Relaxed structures from a DFT study of one added water molecule (whole or as two hydroxyls) in amorphous InGaZnO4 of low density (5.53 g/cm³)

They can include metastable forms and reference structures, such as a clean host or a free molecule. Learned potentials proposed many of the starting structures, and made any amorphous part.

A periodic cell (24 Ga, 24 In, 96 O and 24 Zn atoms), relaxed in r2SCAN:
168
Lattice="13.0894 0 0 0 13.0894 0 0 0 13.0894" pbc="T T T"
In 1.354 0.622 0.15
Ga 9.494 2.33 0.088
In 1.306 7.248 0.088
O 9.405 4.146 0.238
O 6.485 4.786 0.215
O 7.966 9.308 0.204
O 7.72 1.864 0.284
O 9.784 6.733 0.357
In 9.602 10.691 0.428
Ga 4.415 0.594 0.533
O 4.678 2.482 0.516
O 1.158 2.841 0.51
In 12.831 10.431 0.485
O 11.445 12.049 0.481
Zn 7.286 13.035 0.578
O 5.22 7.733 0.846
Ga 6.401 3.02 0.894
Zn 11.387 7.556 1.048
O 12.924 6.051 1.106
Ga 5.581 5.931 1.44
O 2.198 8.424 1.454
Zn 7.01 8.42 1.54
O 11.072 9.507 1.511
O 10.494 1.829 1.563
Zn 2.519 11.073 1.577
O 2.988 12.994 1.573
O 8.477 11.942 1.671
In 8.849 5.452 1.805
O 5.821 0.509 1.906
O 0.336 0.727 2.097
O 3.976 5.354 2.065
O 7.19 6.564 2.229
Zn 3.998 8.493 2.193
In 11.407 0.09 2.322
Ga 0.881 2.52 2.31
O 0.717 10.647 2.285
O 6.121 3.422 2.714
Zn 4.018 3.56 2.805
O 12.641 3.666 2.901
O 6.491 9.758 2.901
Ga 10.882 2.947 3.021
Ga 7.795 11.061 3.11
O 2.472 2.417 3.224
In 12.877 5.754 3.191
O 11.327 7.296 3.208
Zn 1.515 8.774 3.248
O 3.212 10.083 3.173
O 9.79 4.356 3.308
Zn 2.647 0.503 3.496
In 11.172 9.528 3.622
Ga 5.747 0.274 3.655
O 11.614 11.655 3.744
Zn 3.359 6.139 3.838
O 1.486 6.813 3.84
O 4.67 7.592 3.79
O 9.158 10.134 3.882
Ga 0.314 11.377 3.911
O 11.188 1.43 4.056
Ga 6.006 8.67 4.346
O 7.216 12.394 4.251
Ga 6.65 3.201 4.444
O 4.217 12.783 4.438
O 0.278 9.612 4.649
O 3.853 4.383 4.72
O 1.616 12.308 4.728
O 8.298 2.413 4.915
O 5.843 1.612 5.038
Ga 10.862 6.837 5.016
O 7.527 7.989 5.07
In 3.513 10.9 5.065
O 12.32 5.737 5.313
Ga 8.831 9.216 5.446
O 6.599 4.678 5.504
O 9.359 6.002 5.515
O 10.602 8.61 5.527
O 5.229 9.778 5.641
In 7.952 0.511 5.783
In 9.221 4.009 5.81
Zn 1.15 6.448 5.816
Ga 11.265 1.333 5.891
Zn 2.666 3.378 5.934
Ga 4.852 5.239 6.113
O 3.1 6.558 6.212
O 2.674 1.552 6.332
O 10.987 3.124 6.343
In 4.551 0.739 6.527
Ga 0.78 9.577 6.473
O 9.841 0.346 6.555
In 7.568 6.454 6.578
Zn 4.196 8.142 6.622
O 2.641 9.572 6.572
O 1.278 4.535 6.802
O 8.224 10.188 6.835
In 1.401 12.999 6.806
O 12.769 1.064 6.879
O 5.572 6.761 6.911
O 0.345 7.882 6.975
Zn 6.385 10.594 7.014
O 3.423 12.075 6.999
O 6.462 12.695 7.079
O 0.106 11.142 7.2
In 12.418 4.212 7.3
O 4.141 4.11 7.434
O 8.454 4.588 7.74
Zn 2.719 5.429 7.855
O 8.654 7.447 8.062
Ga 12.198 7.595 8.24
O 11.563 5.867 8.303
Zn 9.082 9.302 8.362
O 5.21 9.505 8.352
Zn 9.613 0.272 8.506
In 3.44 10.641 8.482
O 4.961 1.334 8.647
O 11.146 9.062 8.689
In 11.685 11.195 8.657
Ga 6.55 0.383 8.825
O 8.061 1.42 8.792
Zn 12.888 1.267 8.928
O 9.566 11.347 8.88
O 1.444 0.17 9.018
Zn 4.826 3.472 9.113
In 9.527 5.915 9.074
O 12.335 3.094 9.209
Zn 7.973 3.356 9.247
O 11.346 0.143 9.392
O 2.66 6.481 9.361
O 1.809 10.012 9.535
O 0.015 7.568 9.912
Zn 1.912 8.181 9.935
Ga 5.978 8.776 9.895
In 3.156 1.032 9.951
O 6.604 12.062 10.002
O 6.372 4.014 10.1
O 7.781 9.192 10.075
O 3.243 3.06 10.201
O 3.645 12.034 10.17
O 9.59 4.13 10.286
Ga 11.162 3.192 10.604
In 8.443 11.12 10.606
Zn 12.679 5.874 10.685
O 12.347 10.911 10.698
In 1.289 11.688 10.744
O 10.473 6.9 10.809
O 5.639 7.192 10.78
In 11.67 8.837 10.875
Ga 2.958 5.898 11.051
O 5.15 9.818 11.24
Ga 5.168 11.639 11.169
Ga 6.224 5.405 11.35
O 8.055 6.063 11.33
O 0.221 0.358 11.523
O 9.959 9.689 11.631
In 11.26 12.909 11.556
O 10.562 1.852 11.727
O 2.776 7.713 11.715
O 11.74 4.579 11.759
O 4.33 5.047 11.823
O 1.257 5.524 11.814
In 8.618 8.012 11.808
Ga 9.809 5.382 11.972
O 3.138 0.961 12.124
Zn 3.72 3.154 12.08
O 9.183 12.341 12.055
Zn 4.587 8.203 12.199
O 12.722 8.499 12.707
O 5.592 12.572 12.658
O 1.532 11.335 12.847
Zn 0.164 4.36 13.062

A periodic cell (24 Ga, 2 H, 24 In, 97 O and 24 Zn atoms), relaxed in r2SCAN:
171
Lattice="13.0894 0 0 0 13.0894 0 0 0 13.0894" pbc="T T T"
Zn 0.095 4.293 0.028
Ga 9.466 2.274 0.064
O 9.337 4.085 0.142
In 1.293 7.163 0.133
O 7.909 9.41 0.095
In 1.368 0.635 0.161
O 7.736 1.668 0.154
O 9.738 6.667 0.393
In 9.639 10.648 0.44
Zn 7.41 12.801 0.44
Ga 4.475 0.529 0.52
O 4.894 2.397 0.508
In 12.858 10.39 0.486
O 11.458 12.012 0.457
O 1.071 2.77 0.566
O 5.138 7.921 0.87
O 12.885 5.991 1.115
Zn 11.322 7.504 1.106
Ga 6.475 2.349 1.475
O 2.11 8.396 1.497
Zn 6.997 8.57 1.472
O 11.079 9.486 1.52
O 10.46 1.828 1.562
Zn 2.486 11.199 1.635
O 3.05 13.074 1.636
O 8.624 11.946 1.725
In 8.715 5.237 1.823
O 6.062 0.438 1.875
Ga 5.392 6.384 2.044
O 7.191 6.651 2.013
O 0.298 0.629 2.098
Zn 3.914 8.756 2.107
O 3.974 5.314 2.177
In 11.331 0.059 2.303
O 0.708 10.657 2.303
Ga 0.786 2.427 2.361
O 7.345 3.706 2.388
O 12.616 3.634 2.909
O 6.52 9.875 2.878
Ga 10.866 2.921 3.033
Zn 3.842 3.574 2.988
O 5.397 2.416 3.245
In 12.799 5.703 3.206
O 11.394 7.378 3.233
O 3.189 10.158 3.201
Ga 7.805 11.223 3.19
O 10.027 4.492 3.33
Zn 1.397 8.785 3.253
O 2.296 2.445 3.377
Zn 2.704 0.585 3.583
O 4.802 7.534 3.552
In 11.151 9.584 3.639
Ga 5.783 0.553 3.737
O 1.385 6.836 3.843
O 11.61 11.676 3.754
O 9.136 10.2 3.922
Ga 0.315 11.441 3.91
O 11.232 1.411 4.046
Zn 3.242 6.262 4.03
Ga 6.791 3.207 4.249
Ga 6.015 8.757 4.278
O 7.228 12.558 4.306
O 4.28 12.899 4.472
O 0.262 9.676 4.675
O 1.634 12.342 4.746
O 8.427 2.432 4.793
O 3.725 4.494 4.795
Ga 10.877 6.912 5.011
O 7.502 8.012 5.001
In 3.523 11.001 5.087
O 6.627 4.723 5.277
O 12.279 5.749 5.338
O 9.351 6.089 5.442
Ga 8.802 9.238 5.446
O 6.096 1.657 5.506
O 10.585 8.665 5.547
In 9.336 4.075 5.593
O 5.2 9.773 5.59
Zn 1.052 6.502 5.83
Ga 11.255 1.318 5.886
In 7.9 0.645 5.978
Zn 2.598 3.391 5.985
Ga 4.968 5.117 6.05
O 3.006 6.769 6.169
O 10.996 3.119 6.333
O 2.694 1.58 6.392
O 9.859 0.304 6.537
In 7.571 6.464 6.497
Ga 0.779 9.626 6.484
In 4.59 0.756 6.617
O 2.628 9.654 6.576
Zn 4.244 8.199 6.669
O 1.277 4.612 6.819
O 5.554 6.699 6.825
In 1.406 13.048 6.836
O 12.768 1.105 6.901
O 8.164 10.105 6.879
O 0.329 7.939 7.007
Zn 6.358 10.675 7.007
O 3.41 12.113 7.019
In 12.444 4.162 7.295
O 0.117 11.167 7.27
O 6.426 12.623 7.269
O 4.127 4.159 7.401
O 8.52 4.593 7.567
Zn 2.793 5.588 7.758
O 8.598 7.402 8.059
O 11.619 5.842 8.299
Ga 12.242 7.572 8.294
O 5.14 9.489 8.254
Zn 9.08 9.248 8.371
Zn 9.631 0.184 8.47
In 3.382 10.655 8.478
O 8.071 1.391 8.563
O 4.908 1.346 8.694
In 11.698 11.134 8.717
O 11.149 8.998 8.752
In 9.597 5.876 8.947
O 9.58 11.284 8.904
Ga 6.531 0.434 9.019
Zn 12.87 1.247 8.964
Zn 8.059 3.319 8.964
Zn 4.769 3.406 9.006
O 1.459 0.196 9.056
O 12.335 3.094 9.234
O 11.344 0.097 9.416
O 2.574 6.327 9.439
O 1.839 9.93 9.614
O 6.42 4.054 9.826
Ga 5.961 8.836 9.781
In 3.158 1.049 10.02
O 0.014 7.471 9.986
Zn 1.946 8.093 10.013
O 7.762 9.139 10.068
O 6.606 11.989 10.058
O 9.537 4.141 10.22
O 3.624 12.021 10.191
O 3.333 3.106 10.305
O 5.5 7.216 10.491
Ga 11.114 3.207 10.596
In 8.444 11.051 10.627
H 6.435 2.595 10.654
Zn 12.914 5.691 10.65
O 12.37 10.851 10.748
O 10.241 6.886 10.788
In 1.306 11.656 10.775
O 6.396 1.633 10.908
Ga 6.189 5.548 10.908
In 11.655 8.747 10.925
Ga 3.029 5.741 11.108
O 5.093 9.761 11.165
Ga 5.144 11.582 11.18
O 0.242 0.333 11.528
O 7.822 6.015 11.623
O 9.964 9.648 11.64
In 11.274 12.89 11.569
H 6.954 1.565 11.729
O 10.554 1.832 11.697
O 11.735 4.598 11.721
O 4.581 5.059 11.822
O 2.803 7.562 11.774
In 8.578 7.976 11.83
O 1.35 5.367 11.904
Ga 9.752 5.383 11.971
Zn 4.07 3.109 12.077
Zn 4.607 8.147 12.141
O 9.14 12.302 12.079
O 3.188 0.93 12.166
O 12.729 8.446 12.735
O 5.577 12.369 12.745
O 1.559 11.346 12.888

A periodic cell (24 Ga, 2 H, 24 In, 97 O and 24 Zn atoms), relaxed in HSE06:
171
Lattice="13.0894 0 0 0 13.0894 0 0 0 13.0894" pbc="T T T"
Zn 0.116 4.318 0.038
In 1.362 0.644 0.145
Ga 9.461 2.264 0.071
O 9.319 4.072 0.129
In 1.288 7.206 0.14
O 7.936 9.363 0.098
O 7.734 1.655 0.167
O 9.738 6.642 0.39
In 9.628 10.646 0.415
Ga 4.452 0.529 0.514
O 4.887 2.388 0.498
O 1.085 2.776 0.547
In 12.839 10.403 0.5
O 11.449 12.016 0.462
Zn 7.365 12.802 0.458
O 5.142 7.914 0.883
O 12.908 6.019 1.119
Zn 11.303 7.504 1.107
Ga 6.459 2.342 1.475
O 2.121 8.41 1.504
Zn 7.008 8.547 1.476
O 11.058 9.496 1.512
O 10.46 1.82 1.568
Zn 2.466 11.192 1.63
O 3.033 13.063 1.623
O 8.569 11.9 1.686
In 8.71 5.214 1.812
O 6.029 0.446 1.88
O 7.19 6.621 2.014
O 0.303 0.653 2.066
Ga 5.392 6.384 2.055
Zn 3.921 8.753 2.129
O 3.986 5.308 2.204
In 11.37 0.074 2.297
Ga 0.798 2.445 2.338
O 0.693 10.656 2.309
O 7.344 3.69 2.381
O 12.624 3.659 2.863
O 6.522 9.85 2.887
Ga 10.886 2.929 3.019
Zn 3.84 3.57 3.024
In 12.814 5.724 3.198
O 11.393 7.387 3.212
O 3.18 10.163 3.213
Ga 7.788 11.212 3.179
O 5.405 2.421 3.255
O 10.014 4.477 3.313
Zn 1.404 8.79 3.263
O 2.291 2.435 3.365
Zn 2.688 0.571 3.569
O 4.805 7.532 3.561
In 11.127 9.594 3.621
Ga 5.769 0.556 3.743
O 11.613 11.677 3.733
O 1.393 6.838 3.846
O 9.128 10.218 3.928
Ga 0.31 11.421 3.927
O 11.261 1.427 4.039
Zn 3.244 6.253 4.04
Ga 6.802 3.213 4.241
Ga 6.016 8.746 4.29
O 7.226 12.561 4.281
O 4.269 12.894 4.471
O 0.256 9.673 4.686
O 8.419 2.443 4.815
O 3.714 4.492 4.824
O 1.617 12.341 4.755
Ga 10.864 6.904 4.976
O 7.507 8.006 5
In 3.522 11.001 5.089
O 6.618 4.707 5.291
O 12.28 5.769 5.301
O 9.352 6.068 5.432
Ga 8.8 9.236 5.435
O 6.093 1.628 5.5
O 10.574 8.655 5.507
In 9.354 4.063 5.608
O 5.197 9.77 5.59
Zn 1.041 6.509 5.833
In 7.899 0.634 5.947
Ga 11.269 1.327 5.876
Zn 2.599 3.399 6.046
Ga 4.968 5.113 6.064
O 3 6.775 6.184
O 11.032 3.132 6.317
O 2.706 1.578 6.419
O 9.851 0.34 6.519
In 7.579 6.451 6.486
Ga 0.779 9.631 6.491
In 4.595 0.745 6.618
O 2.625 9.67 6.58
Zn 4.245 8.199 6.672
O 5.567 6.699 6.805
In 1.414 13.053 6.84
O 12.769 1.084 6.901
O 1.257 4.622 6.85
O 8.162 10.077 6.877
O 0.329 7.949 7.021
Zn 6.364 10.665 7.01
O 3.412 12.114 7.015
In 12.444 4.153 7.337
O 0.112 11.163 7.281
O 6.446 12.619 7.261
O 4.122 4.181 7.425
O 8.546 4.58 7.568
Zn 2.786 5.609 7.775
O 8.596 7.37 8.053
O 11.614 5.847 8.286
Ga 12.24 7.571 8.298
O 5.133 9.502 8.27
Zn 9.081 9.219 8.363
Zn 9.639 0.185 8.45
In 3.383 10.669 8.476
O 8.081 1.389 8.588
O 4.921 1.329 8.687
In 11.694 11.129 8.714
O 11.147 8.991 8.752
In 9.606 5.867 8.944
O 9.588 11.281 8.876
Ga 6.545 0.429 9.005
Zn 12.866 1.226 8.964
Zn 8.062 3.32 8.972
Zn 4.769 3.388 9.013
O 1.47 0.188 9.063
O 12.32 3.077 9.239
O 11.341 0.083 9.42
O 2.58 6.354 9.456
O 1.86 9.953 9.624
O 6.419 4.065 9.822
Ga 5.962 8.845 9.789
In 3.17 1.026 10.019
O 0.003 7.481 9.992
Zn 1.934 8.114 10.027
O 7.765 9.143 10.059
O 6.63 12.004 10.068
O 9.55 4.149 10.225
O 3.651 12.02 10.178
O 3.339 3.062 10.302
O 5.503 7.227 10.5
Ga 11.118 3.208 10.614
In 8.465 11.049 10.593
H 6.442 2.61 10.662
Zn 12.915 5.713 10.686
O 12.369 10.841 10.725
O 10.239 6.877 10.784
In 1.289 11.651 10.78
O 6.403 1.657 10.921
Ga 6.186 5.556 10.9
In 11.656 8.76 10.923
Ga 3.034 5.794 11.127
O 5.123 9.773 11.178
Ga 5.161 11.59 11.172
O 0.229 0.313 11.534
O 7.818 6.023 11.614
O 9.962 9.636 11.625
In 11.267 12.891 11.568
H 6.951 1.588 11.741
O 10.557 1.831 11.708
O 11.746 4.593 11.728
O 4.573 5.065 11.803
O 2.803 7.599 11.791
In 8.587 7.969 11.811
O 1.361 5.411 11.922
Ga 9.735 5.377 11.966
O 9.179 12.276 12.041
Zn 4.065 3.118 12.072
O 3.171 0.907 12.16
Zn 4.618 8.17 12.154
O 12.726 8.472 12.733
O 5.556 12.371 12.746
O 1.53 11.334 12.881
